Relaxed surfaces of Ba2ScTaO6 (Fm-3m)

Miller indices refer to the conventional cell with roughly a = 8.2 Å. A slab's termination, or an adsorbate's site, needn't be the most stable one. Unless it was free, the lattice is the bulk crystal's, which may come from another functional.

A (100) slab (6 Ba, 18 O, 3 Sc and 3 Ta atoms), relaxed in r2SCAN with the first 10 atoms held:
30
Lattice="5.8243 0 0 0 5.8243 0 0 0 26.1567" pbc="T T F"
Ta 0 0 12.018
O 1.413 1.413 12.018
O 4.411 1.413 12.018
Sc 2.912 2.912 12.018
O 1.413 4.411 12.018
O 4.411 4.411 12.018
O 0 0 14.017
Ba 2.912 0 14.078
Ba 0 2.912 14.078
O 2.912 2.912 14.138
O 1.516 1.516 7.931
O 4.308 1.516 7.931
O 1.516 4.308 7.931
O 4.308 4.308 7.931
Sc 0 0 7.96
Ta 2.912 2.912 8.044
Ba 2.912 0 9.863
Ba 0 2.912 9.863
O 2.912 2.912 9.917
O 0 0 9.984
Sc 0 0 16.221
O 1.502 1.502 16.166
O 4.323 1.502 16.166
Ta 2.912 2.912 16.165
O 1.502 4.323 16.166
O 4.323 4.323 16.166
Ba 2.912 0 18.086
Ba 0 2.912 18.086
O 2.912 2.912 18.139
O 0 0 18.232

A (210) slab (12 Ba, 36 O, 6 Sc and 6 Ta atoms), relaxed in r2SCAN:
60
Lattice="8.2368 0 0 -4.1184 9.209 0 0 0 26.8508" pbc="T T F"
O 3.974 3.865 8.016
Ba 2.152 8.501 8.1
O 2.028 5.745 8.556
O -2.135 5.49 8.819
O 4.294 0.807 8.925
O -0.234 1.102 8.889
Ta 4.116 5.444 8.948
Sc -0.01 5.68 9.038
Ba 2.085 2.536 9.386
O 4.016 7.376 9.52
Ba 6.121 2.729 9.703
O 0.026 7.373 9.914
Sc 0.032 0.044 10.538
O 0.09 4.448 10.527
Ta 4.093 0.057 10.65
O 2.131 0.076 10.711
O 4 4.748 10.661
O 2.001 9.134 10.772
O 4.142 1.844 11.498
Ba -2.076 6.516 11.637
O -0.014 1.866 11.685
Ba 2.07 6.508 11.656
O 6.239 3.759 12.366
Ta 0.01 3.646 12.477
O 1.992 3.695 12.511
Sc 4.11 3.659 12.548
O -0.049 8.366 12.529
O 4.183 8.154 12.576
O -0.011 5.518 13.263
Ba 2.045 0.934 13.434
Ba 6.192 0.907 13.417
O 4.13 5.533 13.588
O 4.167 2.684 14.322
O -0.065 2.897 14.275
Sc 0.008 7.391 14.303
O 2.127 7.356 14.34
Ta 4.108 7.405 14.374
O -2.12 7.292 14.485
Ba 2.049 4.543 15.195
Ba 6.195 4.535 15.214
O -4.104 9.185 15.166
O -0.024 9.207 15.353
O 6.106 1.765 16.14
O 2.117 1.917 16.079
Ta 4.144 1.785 16.201
O 0.119 6.303 16.189
Sc -0.032 1.798 16.313
O 4.029 6.603 16.324
O 4.092 3.678 16.937
Ba -2.002 8.322 17.147
O 0.103 3.675 17.331
Ba 2.033 8.515 17.465
Sc 4.129 5.371 17.813
O 3.943 1.035 17.926
Ta 0.002 5.607 17.903
O 0.234 0.74 17.962
O -1.983 5.561 18.032
O 2.09 5.306 18.295
Ba 1.966 2.55 18.751
O 0.144 7.186 18.834

A (211) slab (14 Ba, 42 O, 7 Sc and 7 Ta atoms), relaxed in r2SCAN:
70
Lattice="5.8243 0 0 0 14.2665 0 0 0 27.6188" pbc="T T F"
O 0.082 3.65 7.558
O 0.084 10.854 7.561
Ba 5.803 1.453 8.411
Ba 0.103 8.43 8.714
O 3.123 1.486 8.929
Sc 0.081 4.865 8.933
O 2.972 8.516 8.997
Ta 0.078 11.965 8.987
O 1.541 13.049 9.344
O 4.395 12.975 9.371
O 1.586 6.055 9.567
O 4.411 6.074 9.552
Sc 2.992 0.135 10.242
Ta 2.999 7.194 10.35
O 0.061 3.514 10.437
Ba 2.984 3.566 10.424
O 0.104 10.703 10.373
Ba 3 10.664 10.582
O 1.486 1.207 11.314
O 1.55 8.299 11.291
O 4.436 8.312 11.283
O 4.525 1.168 11.353
Ta 0.08 2.355 12.076
O 3.002 6.016 12.082
Ba 0.086 5.97 12.178
Sc 0.089 9.429 12.18
O 2.988 12.988 12.158
Ba 0.086 13.156 12.225
O 1.494 3.539 12.898
O 4.497 3.532 12.901
O 1.573 10.722 12.999
O 4.422 10.726 12.998
O 0.096 1.241 13.75
Ba 2.997 1.229 13.782
Sc 2.995 4.756 13.809
Ba 2.997 8.282 13.837
Ta 2.997 11.889 13.809
O 0.096 8.27 13.869
O 1.573 13.055 14.62
O 4.422 13.052 14.621
O 1.494 5.972 14.721
O 4.497 5.979 14.717
Sc 0.089 0.082 15.439
Ba 0.086 3.541 15.441
Ba 0.086 10.622 15.393
O 3.002 3.495 15.537
Ta 0.08 7.156 15.543
O 2.988 10.79 15.461
O 1.55 1.212 16.328
O 4.436 1.199 16.336
O 1.486 8.304 16.305
O 4.525 8.343 16.266
Ba 3 13.114 17.037
Ba 2.984 5.945 17.195
O 0.061 5.997 17.182
O 0.104 13.075 17.246
Ta 2.999 2.317 17.269
Sc 2.992 9.376 17.377
O 4.411 3.437 18.066
O 1.586 3.456 18.052
O 4.395 10.803 18.248
O 1.541 10.728 18.274
O 2.972 0.995 18.621
Ta 0.078 11.813 18.631
Sc 0.081 4.646 18.686
O 3.123 8.025 18.69
Ba 0.103 1.081 18.905
Ba 5.803 8.058 19.208
O 0.082 5.861 20.061
O 0.084 12.924 20.058

A (110) slab (8 Ba, 24 O, 4 Sc and 4 Ta atoms), relaxed in r2SCAN:
40
Lattice="5.8243 0 0 0 8.2368 0 0 0 27.3628" pbc="T T F"
O 1.428 0 8.047
O 4.397 0 8.047
Ta 2.912 0 9.117
Ba 0 1.828 9.248
Ba 0 6.409 9.248
O 2.912 2.093 9.266
O 2.912 6.143 9.266
Sc 2.912 4.118 9.567
O 1.366 4.118 10.721
O 4.458 4.118 10.721
O 1.499 0 10.795
O 4.325 0 10.795
Sc 0 0 12.197
Ba 2.912 1.973 12.201
O 0 2.131 12.212
Ta 0 4.118 12.243
O 0 6.106 12.212
Ba 2.912 6.264 12.201
O 1.426 4.118 13.57
O 4.398 4.118 13.57
O 1.486 0 13.793
O 4.338 0 13.793
Ta 2.912 0 15.12
O 2.912 1.988 15.151
Ba 0 2.146 15.162
Sc 2.912 4.118 15.166
Ba 0 6.091 15.162
O 2.912 6.249 15.151
O 1.546 0 16.642
O 4.278 0 16.642
O 1.413 4.118 16.567
O 4.411 4.118 16.567
Sc 0 0 17.796
O 0 2.025 18.097
Ba 2.912 2.291 18.115
Ba 2.912 5.946 18.115
O 0 6.212 18.097
Ta 0 4.118 18.246
O 1.485 4.118 19.316
O 4.34 4.118 19.316

A (100) slab (12 Ba, 36 O, 6 Sc and 6 Ta atoms), relaxed in r2SCAN:
60
Lattice="5.8243 0 0 0 11.6486 0 0 0 28.2765" pbc="T T F"
O 0 0.32 7.926
O 2.912 2.69 7.997
Ba 0 2.778 8.046
Ba 2.912 0.052 8.084
Sc 0 11.548 9.834
Ta 2.912 2.984 9.873
O 1.432 4.314 9.915
O 4.392 4.314 9.915
O 1.585 10.105 9.86
O 4.239 10.105 9.86
O 1.516 1.496 10.062
O 4.308 1.496 10.062
O 1.511 7.327 10.112
O 4.313 7.327 10.112
Sc 0 5.876 10.151
Ta 2.912 8.684 10.23
Ba 2.912 0.083 12.035
Ba 0 2.826 11.989
O 2.912 3.018 11.992
O 0 5.763 12.128
Ba 2.912 5.757 12.059
Ba 0 8.79 12.111
O 2.912 8.832 12.073
O 0 11.535 12.143
Sc 2.912 2.908 14.015
Ta 0 0 14.138
O 1.415 1.422 14.068
O 4.41 1.422 14.068
Ta 0 5.824 14.138
O 1.41 7.227 14.085
O 4.414 7.227 14.085
O 1.41 4.421 14.191
O 4.414 4.421 14.191
O 1.415 10.227 14.209
O 4.41 10.227 14.209
Sc 2.912 8.74 14.261
O 0 0.114 16.134
O 0 5.886 16.148
O 2.912 2.816 16.204
Ba 0 2.858 16.165
Ba 2.912 5.891 16.218
Ba 2.912 11.565 16.242
O 2.912 8.631 16.284
Ba 0 8.823 16.287
Ta 2.912 2.964 18.046
Sc 0 5.773 18.125
O 1.511 4.322 18.164
O 4.313 4.322 18.164
O 1.516 10.152 18.215
O 4.308 10.152 18.215
Sc 0 0.101 18.442
O 1.585 1.543 18.417
O 4.239 1.543 18.417
O 1.432 7.334 18.361
O 4.392 7.334 18.361
Ta 2.912 8.665 18.403
Ba 0 8.871 20.23
Ba 2.912 11.597 20.193
O 2.912 8.959 20.279
O 0 11.329 20.351
